Relaxed structures: Fm-3m Ag(100) on P-3m1 Pr2O2S(0001)

5 cells of Ag(100) on 3 of Pr2O2S(0001), with [001] along [11-20]; the film is strained by +1.7% and −2.1% in the plane and +0.4% along its normal. The learned potential PET-MAD placed the film on the substrate, for up to three pairs of terminations. DFT then relaxed up to 6 Å on each side of the interface, with the rest of the substrate held and the rest of the film rigid, and the same atoms of each slab alone.

The interface (Ag30O18Pr18S9), relaxed in r2SCAN+rVV10:
75
Lattice="3.9969 0 0 -1.9985 10.3843 0 0 0 44.8" pbc="T T F"
O -0.005 2.304 6.585
O 1.994 5.766 6.585
O -0.005 9.227 6.585
Pr 1.993 1.151 7.17
Pr -0.006 4.613 7.17
Pr 1.993 8.074 7.17
S 3.992 0.001 9.153
S 1.994 3.462 9.153
S -0.005 6.924 9.153
Pr -0.006 2.305 11.121
Pr 1.992 5.766 11.121
Pr -0.006 9.228 11.121
O 1.998 1.154 11.773
O 0 4.615 11.773
O 1.998 8.077 11.773
O 0 2.308 13.547
O 1.998 5.769 13.547
O 0 9.23 13.547
Pr 1.998 1.154 14.17
Pr 0 4.615 14.17
Pr 1.998 8.077 14.17
S 0 0 16.092
S 1.998 3.461 16.092
S 0 6.923 16.092
Pr 0 2.308 18.015
Pr 1.998 5.769 18.015
Pr 0 9.23 18.015
O 1.998 1.154 18.638
O 0 4.615 18.638
O 1.998 8.077 18.638
O 0 2.308 20.411
O 1.998 5.769 20.411
O 0 9.23 20.411
Pr 1.998 1.155 21.037
Pr 0 4.616 21.037
Pr 1.998 8.076 21.04
S 0 0.002 22.961
S 1.999 3.467 22.959
S 0 6.916 22.97
Pr 0.001 2.306 24.874
Pr 1.999 5.777 24.907
Pr 0.001 9.226 24.906
O 1.998 8.082 25.432
O 2 1.178 25.465
O 0.001 4.593 25.467
Ag 2.01 1.799 27.779
Ag 0.016 4 27.81
Ag 2.009 10.081 27.946
Ag 0.013 8.045 28.046
Ag 2.014 6.044 28.108
Ag 0.014 1.865 29.834
Ag 2.01 3.862 29.885
Ag 0.014 5.967 30.039
Ag 0.013 10.178 29.95
Ag 2.012 8.097 30.056
Ag 2.013 1.849 31.953
Ag 0.011 3.877 31.969
Ag 2.01 5.954 32.007
Ag 0.014 8.088 32.024
Ag 2.014 10.204 31.982
Ag 0.013 1.841 34.043
Ag 2.011 3.917 34.043
Ag 0.013 5.994 34.043
Ag 2.011 8.071 34.043
Ag 0.013 10.148 34.043
Ag 2.008 1.837 36.099
Ag 0.01 3.914 36.099
Ag 2.008 5.991 36.099
Ag 0.01 8.068 36.099
Ag 2.008 10.145 36.099
Ag 0.009 1.839 38.114
Ag 2.007 3.916 38.114
Ag 0.009 5.993 38.114
Ag 2.007 8.07 38.114
Ag 0.009 10.146 38.114

The strained slab of Fm-3m Ag(100) alone (Ag30), relaxed in r2SCAN+rVV10:
30
Lattice="3.9969 0 0 -1.9985 10.3843 0 0 0 24" pbc="T T F"
Ag 2.014 1.847 6.924
Ag 0.016 3.924 6.924
Ag 2.014 6.001 6.924
Ag 0.016 8.078 6.924
Ag 2.014 10.155 6.924
Ag 0.016 1.847 8.937
Ag 2.015 3.924 8.937
Ag 0.016 6.001 8.937
Ag 2.015 8.078 8.937
Ag 0.016 10.154 8.937
Ag 2.016 1.847 10.964
Ag 0.017 3.924 10.964
Ag 2.016 6.001 10.964
Ag 0.017 8.077 10.964
Ag 2.016 10.154 10.964
Ag 0.018 1.847 13.023
Ag 2.016 3.924 13.023
Ag 0.018 6.001 13.023
Ag 2.016 8.077 13.023
Ag 0.018 10.154 13.023
Ag 2.013 1.844 15.079
Ag 0.015 3.921 15.079
Ag 2.013 5.997 15.079
Ag 0.015 8.074 15.079
Ag 2.013 10.151 15.079
Ag 0.014 1.845 17.095
Ag 2.012 3.922 17.095
Ag 0.014 5.999 17.095
Ag 2.012 8.076 17.095
Ag 0.014 10.153 17.095
